Relaxed surfaces of LiAlTe2 (I-42d)

Miller indices refer to the conventional cell with roughly a = 6.4 Å, c = 11.8 Å. A slab's termination, or an adsorbate's site, needn't be the most stable one. Unless it was free, the lattice is the bulk crystal's, which may come from another functional.

A (211) slab (8 Al, 8 Li and 16 Te atoms), relaxed in r2SCAN with the first 12 atoms held:
32
Lattice="7.4413 0 0 -0.7849 11.6779 0 0 0 25.0742" pbc="T T F"
Li 1.957 6.62 10.601
Te 6.8 7.545 10.895
Al 0.979 2.437 11.296
Te 5.927 3.234 11.536
Al 6.656 9.931 11.99
Te 4.163 10.661 12.39
Li 5.678 5.747 12.684
Te 3.079 6.604 13.138
Li 4.699 1.563 13.378
Te 2.101 2.488 13.672
Al 2.936 9.057 14.073
Te 0.443 9.855 14.313
Te 5.811 5.082 7.574
Te 4.695 0.98 7.827
Li 1.113 5.837 7.9
Li 7.234 0.609 8.223
Te 2.889 8.189 8.539
Al 5.049 7.035 9.021
Al 4.76 3.149 9.139
Te 2.25 3.985 9.595
Li 3.108 10.802 9.73
Te 0.443 11.631 10.395
Al 1.991 4.862 14.798
Te 6.917 5.648 15.245
Li 1.152 0.703 15.639
Te 5.896 1.442 15.936
Li 6.475 8.311 16.074
Al 5.266 3.903 16.191
Te 3.868 9.061 16.519
Al 3.275 11.541 17.007
Te 3.117 4.788 17.134
Te 2.048 0.512 18.177
